Relaxed structures: F-43m BeSe(111)A on Pnma SrTa2O6(101)

8 cells of BeSe(111)A on 1 of SrTa2O6(101), with [10-1] along [010]; the film is strained by +4.5% and −2.2% in the plane and −0.3% along its normal. The learned potential PET-MAD placed the film on the substrate, for up to three pairs of terminations. DFT then relaxed up to 6 Å on each side of the interface, with the rest of the substrate held and the rest of the film rigid, and the same atoms of each slab alone.

The interface (64 Be, 96 O, 64 Se, 16 Sr and 32 Ta atoms), relaxed in r2SCAN+rVV10:
272
Lattice="7.6219 0 0 0 12.3511 0 0 0 56" pbc="T T F"
Sr 1.905 2.705 6.697
O 4.163 5.93 6.801
O 7.266 5.927 6.797
Sr 5.716 7.763 6.946
O 5.715 10.528 7.318
O 4.02 3.101 7.676
O 7.411 3.101 7.673
O 1.906 10.972 7.762
O 0.148 8.823 7.944
O 3.662 8.82 7.944
O 4.074 0.354 8.106
O 7.359 0.354 8.106
O 1.904 4.75 8.053
Ta 3.874 10.859 8.062
Ta 7.56 10.859 8.062
Ta 3.875 4.948 8.271
Ta 7.556 4.947 8.268
O 1.905 1.737 8.858
O 5.716 5.062 8.983
Ta 0.003 1.956 9.395
Ta 3.812 1.956 9.396
O 5.716 8.165 9.541
O 0.393 6.432 9.66
O 3.416 6.431 9.663
O 5.717 1.972 9.77
Ta 0.062 8.245 9.79
Ta 3.755 8.244 9.79
O 4.047 10.534 9.861
O 7.387 10.535 9.861
O 0.234 3.675 10.159
O 3.576 3.675 10.162
O 1.906 8.806 10.177
O 0.368 0.952 11.025
O 3.442 0.952 11.024
Sr 1.906 11.264 11.063
Sr 1.905 5.093 11.345
Sr 5.716 4.187 11.369
O 4.156 8.481 11.744
O 7.277 8.48 11.744
Sr 5.716 10.596 11.802
O 5.716 0.724 12.521
O 4.075 5.665 12.663
O 7.357 5.665 12.663
O 0.264 11.368 12.904
O 3.547 11.368 12.904
Ta 3.841 1.11 12.973
Ta 7.592 1.11 12.973
O 1.905 7.342 12.977
O 4.194 2.981 13.135
O 7.239 2.981 13.135
O 1.905 1.332 13.303
Ta 3.841 7.478 13.351
Ta 7.592 7.478 13.351
O 1.905 4.353 13.819
O 5.716 7.616 13.928
Ta 0.03 4.491 14.397
Ta 3.781 4.491 14.397
O 5.716 10.637 14.445
O 0.383 8.989 14.613
O 3.428 8.989 14.613
O 4.075 0.602 14.844
O 7.357 0.602 14.844
O 5.716 4.628 14.771
Ta 0.03 10.86 14.775
Ta 3.781 10.86 14.775
O 0.264 6.304 15.085
O 3.547 6.304 15.085
O 1.905 11.245 15.226
Sr 1.905 1.373 15.984
O 0.383 3.523 16.006
O 3.428 3.523 16.006
Sr 5.716 6.773 16.379
Sr 1.905 7.743 16.366
O 4.194 10.993 16.739
O 7.239 10.993 16.739
Sr 5.716 0.792 16.761
O 5.716 3.271 17.518
O 4.075 8.212 17.659
O 7.357 8.212 17.659
O 0.264 1.563 17.901
O 3.547 1.563 17.901
Ta 3.841 3.656 17.97
Ta 7.592 3.656 17.97
O 1.905 9.889 17.974
O 4.194 5.527 18.131
O 7.239 5.527 18.131
O 1.905 3.879 18.299
Ta 3.841 10.025 18.348
Ta 7.592 10.025 18.348
O 1.905 6.899 18.816
O 5.716 10.163 18.925
O 5.716 0.832 19.442
Ta 0.03 7.038 19.393
Ta 3.781 7.038 19.393
O 0.383 11.535 19.61
O 3.428 11.535 19.61
Ta 0.03 1.055 19.772
Ta 3.781 1.055 19.772
O 4.075 3.148 19.841
O 7.357 3.148 19.841
O 5.716 7.174 19.767
O 0.264 8.851 20.082
O 3.547 8.851 20.082
O 1.905 1.441 20.223
Sr 1.905 3.917 20.956
O 0.355 6.042 21.002
O 3.456 6.042 21.002
Sr 5.717 9.412 21.381
Sr 1.906 10.305 21.376
O 4.185 1.219 21.721
O 7.248 1.219 21.721
Sr 5.716 3.299 21.669
O 5.717 5.77 22.552
O 4.045 10.808 22.634
O 7.388 10.808 22.634
O 1.906 0.174 22.937
O 0.217 4.017 22.899
O 3.594 4.017 22.899
Ta 3.862 6.286 22.957
Ta 7.571 6.286 22.957
O 4.194 8.107 23.102
O 7.24 8.107 23.102
O 1.906 6.386 23.208
Ta 0 0.253 23.354
Ta 3.811 0.253 23.354
O 5.717 0.406 23.846
O 1.906 9.435 23.823
Ta 0.043 9.645 24.436
Ta 3.77 9.645 24.436
O 0.26 1.822 24.603
O 3.551 1.822 24.603
Ta 0.051 3.684 24.705
Ta 3.76 3.684 24.705
O 5.717 9.769 24.718
O 3.976 5.713 24.802
O 7.458 5.713 24.802
O 5.717 3.548 24.977
O 0.236 11.441 25.052
O 3.576 11.441 25.052
O 1.906 3.978 25.369
Sr 1.906 6.571 25.905
O 0.331 8.695 26.031
O 3.481 8.695 26.03
Sr 5.717 11.977 26.173
Be 0.193 8.84 27.568
Be 3.619 8.839 27.567
Be 5.717 5.775 28.093
Be 1.906 11.843 28.109
Be 3.88 2.765 28.25
Be 7.554 2.765 28.25
Se 0.035 4.855 28.215
Se 3.777 4.855 28.215
Se 1.906 1.708 28.31
Se 5.717 7.907 28.279
Se 5.717 1.675 28.401
Se 0.015 10.949 28.351
Se 3.797 10.949 28.351
Se 1.906 7.854 28.543
Be 0.01 4.86 30.549
Be 3.803 4.86 30.549
Be 5.718 7.929 30.524
Be 1.906 1.728 30.634
Be 5.717 1.72 30.648
Be 0.002 10.961 30.555
Be 3.811 10.961 30.555
Be 1.906 7.925 30.654
Se 0.005 0.726 31.321
Se 3.807 0.726 31.321
Se 1.906 3.841 31.286
Se 5.717 3.842 31.301
Se 3.83 6.921 31.324
Se 7.605 6.921 31.324
Se 5.718 10.004 31.312
Se 1.907 10.018 31.361
Be 0.001 0.772 33.549
Be 3.812 0.772 33.549
Be 1.906 3.86 33.549
Be 5.717 3.86 33.549
Be 0.001 6.948 33.549
Be 3.812 6.948 33.549
Be 1.906 10.036 33.549
Be 5.717 10.036 33.549
Se 0.001 2.858 34.284
Se 3.812 2.858 34.284
Se 1.907 5.946 34.284
Se 5.718 5.946 34.284
Se 0.001 9.033 34.284
Se 3.812 9.033 34.284
Se 1.907 12.121 34.284
Se 5.718 12.121 34.284
Be 0.001 2.831 36.517
Be 3.812 2.831 36.517
Be 1.906 5.919 36.517
Be 5.717 5.919 36.517
Be 0.001 9.007 36.517
Be 3.812 9.007 36.517
Be 1.906 12.094 36.517
Be 5.717 12.094 36.517
Se 1.907 1.829 37.252
Se 5.718 1.829 37.252
Se 0.001 4.916 37.252
Se 3.812 4.916 37.252
Se 1.907 8.004 37.252
Se 5.718 8.004 37.252
Se 0.001 11.092 37.252
Se 3.812 11.092 37.252
Be 1.906 1.802 39.485
Be 5.717 1.802 39.485
Be 0.001 4.889 39.485
Be 3.812 4.889 39.485
Be 1.906 7.977 39.485
Be 5.717 7.977 39.485
Be 0.001 11.065 39.485
Be 3.812 11.065 39.485
Se 0.001 0.799 40.22
Se 3.812 0.799 40.22
Se 1.907 3.887 40.22
Se 5.718 3.887 40.22
Se 0.001 6.975 40.22
Se 3.812 6.975 40.22
Se 1.907 10.063 40.22
Se 5.718 10.063 40.22
Be 0.001 0.772 42.453
Be 3.812 0.772 42.453
Be 1.906 3.86 42.453
Be 5.717 3.86 42.453
Be 0.001 6.948 42.453
Be 3.812 6.948 42.453
Be 1.906 10.036 42.453
Be 5.717 10.036 42.453
Se 0.001 2.858 43.188
Se 3.812 2.858 43.188
Se 1.907 5.946 43.188
Se 5.718 5.946 43.188
Se 0.001 9.033 43.188
Se 3.812 9.033 43.188
Se 1.907 12.121 43.188
Se 5.718 12.121 43.188
Be 3.829 2.901 45.411
Be 7.603 2.901 45.409
Be 5.715 5.948 45.416
Be 1.905 5.977 45.417
Be 0.018 9.077 45.411
Be 3.792 9.076 45.409
Be 1.904 12.124 45.416
Be 5.716 12.152 45.417
Se 1.904 1.89 46.13
Se 5.718 1.905 46.125
Se 0.002 4.982 46.144
Se 3.808 4.982 46.147
Se 1.907 8.081 46.125
Se 5.715 8.065 46.13
Se 3.813 11.157 46.144
Se 7.619 11.158 46.147
Be 1.896 1.941 48.305
Be 5.712 2.093 48.343
Be 5.707 8.116 48.305
Be 1.901 8.269 48.343
Be 3.934 4.962 48.382
Be 7.493 4.963 48.378
Be 0.123 11.137 48.382
Be 3.682 11.139 48.378
Se 3.861 0.922 49.213
Se 7.556 0.92 49.219
Se 0.05 7.098 49.213
Se 3.745 7.096 49.219
Se 1.902 3.974 49.25
Se 5.714 4.043 49.252
Be 1.897 6.071 49.333
Se 5.713 10.15 49.25
Se 1.903 10.219 49.252
Be 5.708 12.246 49.333

The strained slab of F-43m BeSe(111)A alone (64 Be and 64 Se atoms), relaxed in r2SCAN+rVV10:
128
Lattice="7.6219 0 0 0 12.3511 0 0 0 34.56" pbc="T T F"
Be 3.936 2.764 6.724
Be 7.494 2.763 6.723
Be 5.715 5.68 6.731
Be 0.125 8.939 6.723
Be 3.683 8.938 6.723
Be 1.904 11.855 6.731
Se 5.715 1.592 6.8
Se 1.905 1.72 6.821
Se 0.046 4.856 6.786
Se 3.762 4.856 6.786
Se 1.904 7.767 6.799
Se 5.715 7.896 6.821
Se 3.857 11.031 6.786
Se 7.572 11.031 6.786
Be 5.718 1.747 9.036
Be 3.814 4.843 9.034
Be 7.621 4.843 9.034
Be 1.907 7.922 9.036
Be 0.003 11.018 9.034
Be 3.81 11.018 9.034
Be 1.907 1.755 9.12
Be 5.718 7.931 9.12
Se 0 0.756 9.803
Se 3.814 0.756 9.804
Se 5.718 3.842 9.81
Se 1.907 3.857 9.797
Se 0.002 6.932 9.804
Se 3.811 6.932 9.803
Se 1.907 10.018 9.81
Se 5.718 10.033 9.797
Be 0.003 0.792 12.031
Be 3.814 0.792 12.031
Be 1.909 3.88 12.031
Be 5.72 3.88 12.031
Be 0.003 6.968 12.031
Be 3.814 6.968 12.031
Be 1.909 10.056 12.031
Be 5.72 10.056 12.031
Se 0.003 2.877 12.766
Se 3.814 2.877 12.766
Se 1.909 5.965 12.766
Se 5.72 5.965 12.766
Se 0.003 9.053 12.766
Se 3.814 9.053 12.766
Se 1.909 12.141 12.766
Se 5.72 12.141 12.766
Be 0.003 2.851 14.999
Be 3.814 2.851 14.999
Be 1.909 5.939 14.999
Be 5.72 5.939 14.999
Be 0.003 9.026 14.999
Be 3.814 9.026 14.999
Be 1.909 12.114 14.999
Be 5.72 12.114 14.999
Se 1.909 1.848 15.734
Se 5.72 1.848 15.734
Se 0.003 4.936 15.734
Se 3.814 4.936 15.734
Se 1.909 8.024 15.734
Se 5.72 8.024 15.734
Se 0.003 11.112 15.734
Se 3.814 11.112 15.734
Be 1.909 1.821 17.967
Be 5.72 1.821 17.967
Be 0.003 4.909 17.967
Be 3.814 4.909 17.967
Be 1.909 7.997 17.967
Be 5.72 7.997 17.967
Be 0.003 11.085 17.967
Be 3.814 11.085 17.967
Se 0.003 0.819 18.702
Se 3.814 0.819 18.702
Se 1.909 3.907 18.702
Se 5.72 3.907 18.702
Se 0.003 6.995 18.702
Se 3.814 6.995 18.702
Se 1.909 10.082 18.702
Se 5.72 10.082 18.702
Be 0.003 0.792 20.934
Be 3.814 0.792 20.934
Be 1.909 3.88 20.934
Be 5.72 3.88 20.934
Be 0.003 6.968 20.934
Be 3.814 6.968 20.934
Be 1.909 10.056 20.934
Be 5.72 10.056 20.934
Se 0.003 2.877 21.67
Se 3.814 2.877 21.67
Se 1.909 5.965 21.67
Se 5.72 5.965 21.67
Se 0.003 9.053 21.67
Se 3.814 9.053 21.67
Se 1.909 12.141 21.67
Se 5.72 12.141 21.67
Be 3.832 2.921 23.893
Be 7.605 2.92 23.891
Be 1.907 5.997 23.899
Be 5.717 5.968 23.898
Be 0.021 9.097 23.893
Be 3.794 9.096 23.891
Be 1.906 12.144 23.898
Be 5.718 12.172 23.899
Se 1.906 1.91 24.612
Se 5.72 1.925 24.607
Se 0.004 5.001 24.626
Se 3.81 5.002 24.629
Se 1.909 8.1 24.607
Se 5.717 8.085 24.612
Se -0.001 11.178 24.629
Se 3.815 11.177 24.626
Be 1.898 1.96 26.787
Be 5.714 2.113 26.825
Be 5.709 8.136 26.787
Be 1.903 8.289 26.825
Be 3.936 4.981 26.864
Be 7.495 4.983 26.86
Be 0.125 11.157 26.864
Be 3.684 11.158 26.86
Se 3.863 0.942 27.695
Se 7.558 0.94 27.701
Se 1.904 3.994 27.732
Se 5.716 4.063 27.734
Se 0.052 7.117 27.695
Se 3.747 7.115 27.701
Se 1.905 10.238 27.734
Se 5.715 10.169 27.732
Be 1.899 6.09 27.814
Be 5.71 12.266 27.814

The interface (64 Be, 96 O, 64 Se, 16 Sr and 32 Ta atoms), relaxed in r2SCAN+rVV10:
272
Lattice="7.6219 0 0 0 12.3511 0 0 0 56" pbc="T T F"
Sr 5.713 1.716 6.653
O 4.14 5.911 6.691
O 7.293 5.909 6.692
Sr 5.718 7.699 6.872
O 5.716 10.53 7.168
O 4.033 3.078 7.577
O 7.395 3.078 7.576
O 1.907 10.95 7.714
O 4.112 0.342 7.845
O 7.321 0.343 7.842
O 0.136 8.821 7.849
O 3.675 8.819 7.849
Ta 3.864 10.825 7.955
Ta 7.573 10.826 7.956
Ta 3.838 4.918 8.147
Ta 7.596 4.917 8.149
O 1.905 4.871 8.225
O 1.905 1.583 8.842
O 5.716 5.03 8.849
Ta 0.076 1.937 9.294
Ta 3.734 1.939 9.296
O 5.716 1.862 9.448
O 5.717 8.236 9.466
O 0.298 6.436 9.616
O 3.511 6.436 9.616
Ta 0.053 8.245 9.721
Ta 3.765 8.244 9.721
O 4.051 10.579 9.754
O 7.384 10.579 9.755
O 0.233 3.619 10.089
O 3.578 3.62 10.092
O 1.907 8.807 10.075
O 0.325 0.925 10.938
O 3.484 0.925 10.938
Sr 1.906 11.273 10.968
Sr 1.905 5.109 11.211
Sr 5.716 4.202 11.254
O 4.152 8.502 11.664
O 7.282 8.502 11.663
Sr 5.716 10.615 11.71
O 5.716 0.724 12.432
O 4.075 5.665 12.573
O 7.357 5.665 12.573
O 0.264 11.368 12.815
O 3.547 11.368 12.815
Ta 3.841 1.11 12.884
Ta 7.592 1.11 12.884
O 1.905 7.342 12.888
O 4.194 2.981 13.046
O 7.239 2.981 13.046
O 1.905 1.332 13.213
Ta 3.841 7.478 13.262
Ta 7.592 7.478 13.262
O 1.905 4.353 13.73
O 5.716 7.616 13.839
Ta 0.03 4.491 14.308
Ta 3.781 4.491 14.308
O 5.716 10.637 14.356
O 0.383 8.989 14.524
O 3.428 8.989 14.524
O 5.716 4.628 14.681
Ta 0.03 10.86 14.686
Ta 3.781 10.86 14.686
O 4.075 0.602 14.755
O 7.357 0.602 14.755
O 0.264 6.304 14.996
O 3.547 6.304 14.996
O 1.905 11.245 15.137
Sr 1.905 1.373 15.895
O 0.383 3.523 15.916
O 3.428 3.523 15.916
Sr 5.716 6.773 16.29
Sr 1.905 7.743 16.276
O 4.194 10.993 16.65
O 7.239 10.993 16.65
Sr 5.716 0.792 16.672
O 5.716 3.271 17.429
O 4.075 8.212 17.57
O 7.357 8.212 17.57
O 0.264 1.563 17.811
O 3.547 1.563 17.811
Ta 3.841 3.656 17.88
Ta 7.592 3.656 17.88
O 1.905 9.889 17.885
O 4.194 5.527 18.042
O 7.239 5.527 18.042
O 1.905 3.879 18.21
Ta 3.841 10.025 18.259
Ta 7.592 10.025 18.259
O 1.905 6.899 18.727
O 5.716 10.163 18.836
Ta 0.03 7.038 19.304
Ta 3.781 7.038 19.304
O 5.716 0.832 19.353
O 0.383 11.535 19.521
O 3.428 11.535 19.521
Ta 0.03 1.055 19.682
Ta 3.781 1.055 19.682
O 5.716 7.174 19.678
O 4.075 3.148 19.752
O 7.357 3.148 19.752
O 0.264 8.851 19.993
O 3.547 8.851 19.993
O 1.905 1.441 20.134
Sr 1.906 3.906 20.852
O 0.354 6.023 20.898
O 3.458 6.023 20.898
Sr 5.717 9.407 21.323
Sr 1.906 10.303 21.325
O 4.163 1.217 21.633
O 7.27 1.217 21.633
Sr 5.717 3.276 21.589
O 5.717 5.75 22.45
O 4.042 10.829 22.558
O 7.393 10.829 22.558
O 0.238 3.97 22.784
O 3.574 3.97 22.784
Ta 3.862 6.275 22.844
Ta 7.572 6.275 22.844
O 1.906 0.2 22.97
O 4.133 8.089 22.988
O 7.301 8.089 22.988
O 1.906 6.336 23.098
Ta 3.866 0.255 23.286
Ta 7.57 0.255 23.285
O 5.717 0.506 23.737
O 1.906 9.399 23.79
Ta 0.016 9.652 24.386
Ta 3.796 9.652 24.385
O 5.717 9.653 24.45
O 0.357 1.803 24.604
O 3.455 1.803 24.604
Ta 0.054 3.683 24.582
Ta 3.757 3.683 24.582
O 5.717 3.514 24.739
O 3.965 5.687 24.694
O 7.469 5.687 24.694
O 0.248 11.436 24.985
O 3.564 11.435 24.985
O 1.906 3.999 25.282
Sr 1.906 6.748 25.698
O 0.283 8.715 25.982
O 3.53 8.715 25.981
Sr 1.907 0.381 26.136
Be 0.175 8.82 27.54
Be 3.639 8.819 27.54
Be 5.719 11.907 28.195
Se 3.82 6.697 28.348
Se 7.618 6.697 28.348
Se 5.718 9.775 28.272
Se 1.908 9.958 28.33
Be 3.976 2.653 28.43
Be 7.463 2.653 28.43
Se 5.719 3.858 28.366
Se 3.851 0.563 28.461
Se 7.587 0.563 28.462
Se 1.908 3.624 28.487
Be 1.908 5.857 28.613
Be 1.908 9.808 30.508
Be 5.719 9.774 30.55
Be 5.719 3.656 30.643
Be 0.011 6.748 30.574
Be 3.805 6.748 30.574
Be 3.821 0.499 30.707
Be 7.617 0.499 30.707
Be 1.908 3.599 30.767
Se 5.719 7.699 31.341
Se 1.908 1.499 31.401
Se 5.719 1.546 31.399
Se 0.004 4.634 31.381
Se 3.813 4.635 31.381
Se 1.908 7.725 31.366
Se 3.822 10.763 31.359
Se 7.615 10.763 31.359
Be 1.908 1.496 33.603
Be 5.719 1.496 33.603
Be 0.003 4.584 33.603
Be 3.814 4.584 33.603
Be 1.908 7.671 33.603
Be 5.719 7.671 33.603
Be 0.003 10.759 33.603
Be 3.814 10.759 33.603
Se 0.003 2.498 34.339
Se 3.814 2.498 34.339
Se 1.909 5.586 34.339
Se 5.72 5.586 34.339
Se 0.003 8.674 34.339
Se 3.814 8.674 34.339
Se 1.909 11.762 34.339
Se 5.72 11.762 34.339
Be 0.003 2.525 36.571
Be 3.814 2.525 36.571
Be 1.908 5.613 36.571
Be 5.719 5.613 36.571
Be 0.003 8.701 36.571
Be 3.814 8.701 36.571
Be 1.908 11.788 36.571
Be 5.719 11.788 36.571
Se 0.003 0.44 37.307
Se 3.814 0.44 37.307
Se 1.909 3.527 37.307
Se 5.72 3.527 37.307
Se 0.003 6.615 37.307
Se 3.814 6.615 37.307
Se 1.909 9.703 37.307
Se 5.72 9.703 37.307
Be 0.003 0.467 39.539
Be 3.814 0.467 39.539
Be 1.908 3.554 39.539
Be 5.719 3.554 39.539
Be 0.003 6.642 39.539
Be 3.814 6.642 39.539
Be 1.908 9.73 39.539
Be 5.719 9.73 39.539
Se 1.909 1.469 40.275
Se 5.72 1.469 40.275
Se 0.003 4.557 40.275
Se 3.814 4.557 40.275
Se 1.909 7.645 40.275
Se 5.72 7.645 40.275
Se 0.003 10.732 40.275
Se 3.814 10.732 40.275
Be 1.908 1.496 42.507
Be 5.719 1.496 42.507
Be 0.003 4.584 42.507
Be 3.814 4.584 42.507
Be 1.908 7.671 42.507
Be 5.719 7.671 42.507
Be 0.003 10.759 42.507
Be 3.814 10.759 42.507
Se 0.003 2.498 43.243
Se 3.814 2.498 43.243
Se 1.909 5.586 43.243
Se 5.72 5.586 43.243
Se 0.003 8.674 43.243
Se 3.814 8.674 43.243
Se 1.909 11.762 43.243
Se 5.72 11.762 43.243
Be 3.831 2.455 45.466
Be 7.604 2.455 45.464
Be 1.906 5.583 45.471
Be 5.718 5.555 45.472
Be 0.02 8.63 45.466
Be 3.793 8.631 45.464
Be 1.907 11.73 45.472
Be 5.717 11.759 45.471
Se 0.004 0.374 46.198
Se 3.81 0.374 46.201
Se 1.906 3.466 46.185
Se 5.719 3.451 46.179
Se 7.621 6.549 46.201
Se 3.815 6.55 46.198
Se 1.908 9.627 46.179
Se 5.717 9.642 46.185
Be 3.935 0.394 48.436
Be 7.495 0.393 48.433
Be 5.713 3.263 48.398
Be 1.898 3.415 48.359
Be 0.124 6.57 48.436
Be 3.684 6.569 48.433
Be 1.902 9.438 48.398
Be 5.709 9.591 48.359
Se 5.716 1.313 49.307
Se 1.904 1.382 49.305
Se 3.862 4.434 49.267
Se 7.558 4.436 49.273
Se 1.905 7.489 49.307
Se 5.715 7.557 49.305
Se 0.052 10.61 49.267
Se 3.747 10.612 49.273
Be 5.709 5.461 49.387
Be 1.898 11.637 49.387

The interface (64 Be, 96 O, 64 Se, 16 Sr and 32 Ta atoms), relaxed in r2SCAN+rVV10:
272
Lattice="7.6219 0 0 0 12.3511 0 0 0 57.6" pbc="T T F"
O 3.958 11.691 6.969
O 4.057 5.96 7.43
Sr 5.389 1.343 7.578
Sr 5.615 7.776 7.989
O 5.86 10.458 8.268
O 7.255 2.986 8.606
O 4.077 3.144 8.59
Ta 3.781 10.985 8.614
O 1.757 5.002 8.71
O 3.663 8.952 8.748
O 1.814 11.041 8.792
Ta 3.726 5.06 8.932
O 0.194 8.727 8.906
O 7.184 0.312 9.097
O 5.944 5.404 9.142
Ta 7.554 10.707 9.07
O 4.149 0.391 9.375
Ta 0.026 4.657 9.399
O 1.831 1.864 9.912
Ta 7.537 1.767 10.301
O 3.565 6.536 10.251
Ta 3.667 2.081 10.357
O 5.743 8.152 10.471
O 5.7 2.142 10.745
O 0.368 6.346 10.663
Ta 3.768 8.47 10.658
Ta 0.041 8.161 10.788
O 4.042 10.415 10.776
O 7.412 10.443 10.879
O 0.199 3.746 11.047
O 3.586 3.893 11
O 1.895 8.697 11.145
Sr 1.985 11.253 11.935
O 0.332 0.922 11.962
O 3.408 1.093 12.017
Sr 1.971 5.232 12.31
Sr 5.677 4.177 12.388
O 4.154 8.407 12.681
O 7.252 8.446 12.706
Sr 5.687 10.579 12.719
O 5.716 0.724 13.482
O 4.075 5.665 13.623
O 7.357 5.665 13.623
Ta 3.841 1.11 13.934
Ta 7.592 1.11 13.934
O 1.905 7.342 13.938
O 0.264 11.368 13.865
O 3.547 11.368 13.865
O 4.194 2.981 14.096
O 7.239 2.981 14.096
O 1.905 1.332 14.264
Ta 3.841 7.478 14.312
Ta 7.592 7.478 14.312
O 1.905 4.353 14.78
O 5.716 7.616 14.889
Ta 0.03 4.491 15.358
Ta 3.781 4.491 15.358
O 5.716 10.637 15.406
O 0.383 8.989 15.574
O 3.428 8.989 15.574
O 5.716 4.628 15.732
Ta 0.03 10.86 15.736
Ta 3.781 10.86 15.736
O 4.075 0.602 15.805
O 7.357 0.602 15.805
O 0.264 6.304 16.046
O 3.547 6.304 16.046
O 1.905 11.245 16.187
Sr 1.905 1.373 16.945
O 0.383 3.523 16.966
O 3.428 3.523 16.966
Sr 5.716 6.773 17.34
Sr 1.905 7.743 17.326
Sr 5.716 0.792 17.722
O 4.194 10.993 17.7
O 7.239 10.993 17.7
O 5.716 3.271 18.479
O 4.075 8.212 18.62
O 7.357 8.212 18.62
O 0.264 1.563 18.861
O 3.547 1.563 18.861
Ta 3.841 3.656 18.93
Ta 7.592 3.656 18.93
O 1.905 9.889 18.935
O 4.194 5.527 19.092
O 7.239 5.527 19.092
O 1.905 3.879 19.26
Ta 3.841 10.025 19.308
Ta 7.592 10.025 19.308
O 1.905 6.899 19.777
O 5.716 10.163 19.886
O 5.716 0.832 20.403
Ta 0.03 7.038 20.354
Ta 3.781 7.038 20.354
O 0.383 11.535 20.571
O 3.428 11.535 20.571
Ta 0.03 1.055 20.733
Ta 3.781 1.055 20.733
O 5.716 7.174 20.728
O 4.075 3.148 20.802
O 7.357 3.148 20.802
O 0.264 8.851 21.043
O 3.547 8.851 21.043
O 1.905 1.441 21.184
Sr 1.877 3.924 21.921
O 0.36 6.099 21.974
O 3.427 6.073 21.965
Sr 5.775 9.299 22.344
Sr 1.874 10.328 22.273
O 7.235 1.093 22.668
O 4.151 1.234 22.705
Sr 5.771 3.291 22.723
O 5.699 5.836 23.506
O 4.02 10.748 23.62
O 7.425 10.609 23.719
O 0.249 4.098 23.85
O 3.554 4.069 23.78
O 1.908 0.019 23.886
Ta 3.831 6.331 23.89
Ta 7.576 6.093 23.979
O 4.158 8.152 24.011
O 1.918 6.394 24.224
Ta 7.525 0.141 24.329
O 7.344 8.008 24.326
Ta 3.752 0.387 24.372
O 5.671 0.307 24.744
Ta 3.831 9.822 25.246
O 0.424 1.722 25.375
O 5.67 3.434 25.54
O 2.058 9.139 25.468
O 3.389 1.825 25.574
Ta 3.774 3.772 25.571
Ta 7.561 9.52 25.614
O 3.996 5.733 25.762
Ta 0.035 3.564 25.887
O 7.447 5.586 25.855
O 5.606 9.546 25.873
O 3.468 11.494 26.035
O 0.268 11.366 26.057
O 1.989 4.01 26.297
Sr 1.802 6.653 26.805
Sr 1.72 0.521 27.294
O 0.173 8.694 27.272
O 7.456 3.061 27.633
Be 0.135 8.818 28.812
Be 7.23 2.857 29.108
Be 3.608 9.05 29.537
Be 5.591 12.133 29.504
Se 3.764 6.922 29.581
Se 5.619 9.969 29.591
Se 1.787 10.13 29.561
Se 3.698 0.756 29.676
Se 7.453 0.759 29.726
Be 3.82 2.879 29.715
Se 7.545 6.805 29.653
Se 1.839 3.824 29.798
Se 5.541 4.042 29.757
Be 1.859 5.994 29.874
Be 1.783 9.993 31.818
Be 7.494 0.713 31.936
Be 5.596 3.817 31.932
Be 3.725 6.9 31.904
Be 7.538 6.881 31.877
Be 5.63 9.964 31.889
Be 3.692 0.697 31.951
Be 1.796 3.789 32.025
Se 1.81 7.903 32.641
Se 5.626 7.877 32.629
Se 3.706 10.951 32.634
Se 7.515 10.962 32.64
Se 1.791 1.685 32.677
Se 5.593 1.712 32.683
Se 3.699 4.818 32.696
Se 7.513 4.799 32.682
Be 1.798 1.679 34.89
Be 5.609 1.679 34.89
Be 3.704 4.766 34.89
Be 7.515 4.766 34.89
Be 1.798 7.854 34.89
Be 5.609 7.854 34.89
Be 3.704 10.942 34.89
Be 7.515 10.942 34.89
Se 3.704 2.681 35.626
Se 7.515 2.681 35.626
Se 1.799 5.769 35.626
Se 5.61 5.769 35.626
Se 3.704 8.857 35.626
Se 7.515 8.857 35.626
Se 1.799 11.944 35.626
Se 5.61 11.944 35.626
Be 3.704 2.708 37.858
Be 7.515 2.708 37.858
Be 1.798 5.796 37.858
Be 5.609 5.796 37.858
Be 3.704 8.883 37.858
Be 7.515 8.883 37.858
Be 1.798 11.971 37.858
Be 5.609 11.971 37.858
Se 3.704 0.623 38.594
Se 7.515 0.623 38.594
Se 1.799 3.71 38.594
Se 5.61 3.71 38.594
Se 3.704 6.798 38.594
Se 7.515 6.798 38.594
Se 1.799 9.886 38.594
Se 5.61 9.886 38.594
Be 3.704 0.649 40.826
Be 7.515 0.649 40.826
Be 1.798 3.737 40.826
Be 5.609 3.737 40.826
Be 3.704 6.825 40.826
Be 7.515 6.825 40.826
Be 1.798 9.913 40.826
Be 5.609 9.913 40.826
Se 1.799 1.652 41.562
Se 5.61 1.652 41.562
Se 3.704 4.739 41.562
Se 7.515 4.739 41.562
Se 1.799 7.827 41.562
Se 5.61 7.827 41.562
Se 3.704 10.915 41.562
Se 7.515 10.915 41.562
Be 1.798 1.679 43.794
Be 5.609 1.679 43.794
Be 3.704 4.766 43.794
Be 7.515 4.766 43.794
Be 1.798 7.854 43.794
Be 5.609 7.854 43.794
Be 3.704 10.942 43.794
Be 7.515 10.942 43.794
Se 3.704 2.681 44.53
Se 7.515 2.681 44.53
Se 1.799 5.769 44.53
Se 5.61 5.769 44.53
Se 3.704 8.857 44.53
Se 7.515 8.857 44.53
Se 1.799 11.944 44.53
Se 5.61 11.944 44.53
Be 3.721 2.638 46.753
Be 7.494 2.638 46.751
Be 5.608 5.738 46.759
Be 1.796 5.766 46.757
Be 3.683 8.814 46.751
Be 7.532 8.813 46.753
Be 1.797 11.913 46.759
Be 5.607 11.941 46.757
Se 3.7 0.556 47.488
Se 7.516 0.557 47.485
Se 1.796 3.649 47.472
Se 5.609 3.634 47.466
Se 3.705 6.733 47.485
Se 7.511 6.732 47.488
Se 1.798 9.809 47.466
Se 5.607 9.825 47.472
Be 1.788 3.598 49.646
Be 5.599 9.774 49.646
Be 3.825 0.577 49.723
Be 7.385 0.576 49.719
Be 5.604 3.446 49.684
Be 0.015 6.753 49.723
Be 3.574 6.751 49.719
Be 1.792 9.621 49.684
Se 5.606 1.496 50.594
Se 1.794 1.565 50.592
Se 3.753 4.617 50.554
Se 7.448 4.619 50.56
Se 1.795 7.671 50.594
Se 5.605 7.74 50.592
Se 3.637 10.794 50.56
Se 7.564 10.792 50.554
Be 5.599 5.644 50.674
Be 1.788 11.819 50.674
